Relaxed surfaces of Mn2NbAl (Fm-3m)

Miller indices refer to the conventional cell with roughly a = 5.9 Å. A slab's termination, or an adsorbate's site, needn't be the most stable one. Unless it was free, the lattice is the bulk crystal's, which may come from another functional.

A (100) slab (4 Al, 8 Mn and 4 Nb atoms, net moment 11.5 μB), relaxed in PBEsol with the first 8 atoms held:
16
Lattice="4.1927 0 0 0 4.1927 0 0 0 25.1565" pbc="T T F"
Mn 2.096 0 10.355
Mn 0 2.096 10.355
Al 0 0 11.837
Nb 2.096 2.096 11.837
Mn 2.096 0 13.319
Mn 0 2.096 13.319
Nb 0 0 14.802
Al 2.096 2.096 14.802
Mn 2.096 0 7.236
Mn 0 2.096 7.236
Nb 0 0 8.854
Al 2.096 2.096 8.857
Mn 2.096 0 16.324
Mn 0 2.096 16.324
Al 0 0 17.713
Nb 2.096 2.096 17.665

A (110) slab (5 Al, 10 Mn and 5 Nb atoms, net moment 13.7 μB), relaxed in PBEsol:
20
Lattice="4.1927 0 0 0 5.9294 0 0 0 23.1655" pbc="T T F"
Al 0 0 7.317
Nb 0 2.965 7.394
Mn 2.096 1.495 7.473
Mn 2.096 4.435 7.473
Mn 0 1.504 9.442
Mn 0 4.426 9.442
Nb 2.096 0 9.5
Al 2.096 2.965 9.534
Al 0 0 11.583
Mn 2.096 1.475 11.583
Nb 0 2.965 11.583
Mn 2.096 4.454 11.583
Al 2.096 2.965 13.631
Nb 2.096 0 13.665
Mn 0 1.504 13.723
Mn 0 4.426 13.723
Mn 2.096 1.495 15.692
Mn 2.096 4.435 15.692
Al 0 0 15.849
Nb 0 2.965 15.771

A (111) slab (3 Al, 6 Mn and 3 Nb atoms, net moment 9.1 μB), relaxed in PBEsol with the first 4 atoms held:
12
Lattice="4.1927 0 0 -2.0964 3.631 0 0 0 24.1942" pbc="T T F"
Nb 2.096 1.21 10.813
Mn 0 0 11.669
Al 0 2.421 12.525
Mn 2.096 1.21 13.381
Nb 0 2.421 7.523
Mn 2.096 1.21 8.34
Al 0 0 9.057
Mn 0 2.421 9.864
Nb 0 0 14.236
Mn 0 2.421 15.179
Al 2.096 1.21 15.927
Mn 0 0 16.753

A (331) slab (16 Al, 32 Mn and 16 Nb atoms, net moment 44.8 μB), relaxed in PBEsol:
64
Lattice="4.1927 0 0 0 18.2757 0 0 0 25.6624" pbc="T T F"
Nb 0 3.083 7.621
Mn 2.096 1.437 7.793
Mn 0 10.544 7.795
Al 0 18.272 8.04
Al 2.096 9.036 8.069
Mn 0 7.63 8.479
Mn 2.096 16.851 8.502
Nb 2.096 6.164 8.738
Nb 0 15.404 8.747
Mn 0 4.815 9.204
Mn 2.096 13.959 9.166
Al 0 12.517 9.421
Al 2.096 3.391 9.464
Mn 0 1.999 9.695
Mn 2.096 11.094 9.665
Nb 2.096 0.496 10.121
Nb 0 9.608 10.115
Mn 2.096 8.114 10.425
Mn 0 17.272 10.41
Al 0 6.731 10.848
Al 2.096 15.871 10.829
Mn 2.096 5.305 11.113
Mn 0 14.433 11.082
Nb 0 3.841 11.528
Nb 2.096 12.973 11.482
Mn 2.096 2.409 11.811
Mn 0 11.54 11.82
Al 0 0.958 12.126
Al 2.096 10.093 12.132
Mn 0 8.666 12.486
Mn 2.096 17.794 12.465
Nb 2.096 7.218 12.843
Nb 0 16.348 12.819
Mn 0 5.772 13.198
Mn 2.096 14.9 13.177
Al 2.096 4.332 13.536
Al 0 13.473 13.53
Mn 2.096 12.026 13.843
Mn 0 2.881 13.851
Nb 2.096 1.449 14.135
Nb 0 10.593 14.181
Mn 0 18.261 14.55
Mn 2.096 9.133 14.581
Al 0 7.695 14.834
Al 2.096 16.835 14.815
Mn 0 15.452 15.237
Mn 2.096 6.294 15.252
Nb 0 4.795 15.542
Nb 2.096 13.958 15.548
Mn 2.096 3.291 15.967
Mn 0 12.472 15.998
Al 0 1.899 16.198
Al 2.096 11.049 16.241
Mn 2.096 0.476 16.459
Mn 0 9.607 16.497
Nb 2.096 8.162 16.915
Nb 0 17.402 16.925
Mn 0 6.715 17.16
Mn 2.096 15.936 17.183
Al 2.096 5.294 17.623
Al 0 14.53 17.594
Mn 0 3.854 17.869
Mn 2.096 13.022 17.867
Nb 2.096 2.207 18.041

A (210) slab (16 Al, 32 Mn and 16 Nb atoms, net moment 46 μB), relaxed in PBEsol:
64
Lattice="5.9294 0 0 0 13.2586 0 0 0 25.3869" pbc="T T F"
Mn 1.48 2.27 7.349
Mn 4.449 2.27 7.349
Al 0 0.108 8.003
Nb 2.965 0.138 8.117
Al 2.965 6.596 8.112
Nb 0 6.695 8.19
Mn 1.461 4.685 8.714
Mn 4.468 4.685 8.714
Mn 1.491 11.359 8.751
Mn 4.438 11.359 8.751
Al 0 9.33 9.341
Nb 0 2.672 9.424
Al 2.965 2.709 9.432
Nb 2.965 9.291 9.358
Mn 1.515 0.673 10.018
Mn 4.414 0.673 10.018
Mn 1.461 7.306 9.989
Mn 4.468 7.306 9.989
Al 0 5.319 10.729
Nb 2.965 5.318 10.726
Al 2.965 11.938 10.744
Nb 0 11.951 10.712
Mn 1.495 9.929 11.316
Mn 4.435 9.929 11.316
Mn 1.479 3.318 11.383
Mn 4.451 3.318 11.383
Al 0 1.318 12.026
Nb 2.965 1.326 12.035
Nb 0 7.976 12.03
Al 2.965 7.968 12.032
Mn 1.486 5.98 12.685
Mn 4.443 5.98 12.685
Mn 1.479 12.582 12.702
Mn 4.451 12.582 12.702
Nb 0 3.977 13.352
Al 2.965 3.986 13.361
Al 0 10.594 13.355
Nb 2.965 10.586 13.357
Mn 1.486 1.986 14.004
Mn 4.443 1.986 14.004
Mn 1.47 8.633 14.071
Mn 4.459 8.633 14.071
Al 0 6.624 14.642
Nb 2.965 6.611 14.675
Nb 0 13.244 14.661
Al 2.965 13.243 14.658
Mn 1.449 4.63 15.368
Mn 4.48 4.63 15.368
Mn 1.503 11.256 15.397
Mn 4.426 11.256 15.397
Al 0 2.594 15.955
Nb 2.965 2.632 15.963
Al 2.965 9.233 16.046
Nb 0 9.271 16.028
Mn 1.473 7.203 16.636
Mn 4.456 7.203 16.636
Mn 1.504 0.619 16.673
Mn 4.426 0.619 16.673
Nb 2.965 11.867 17.197
Nb 0 5.165 17.27
Al 0 11.966 17.275
Al 2.965 5.195 17.384
Mn 1.485 3.033 18.038
Mn 4.445 3.033 18.038
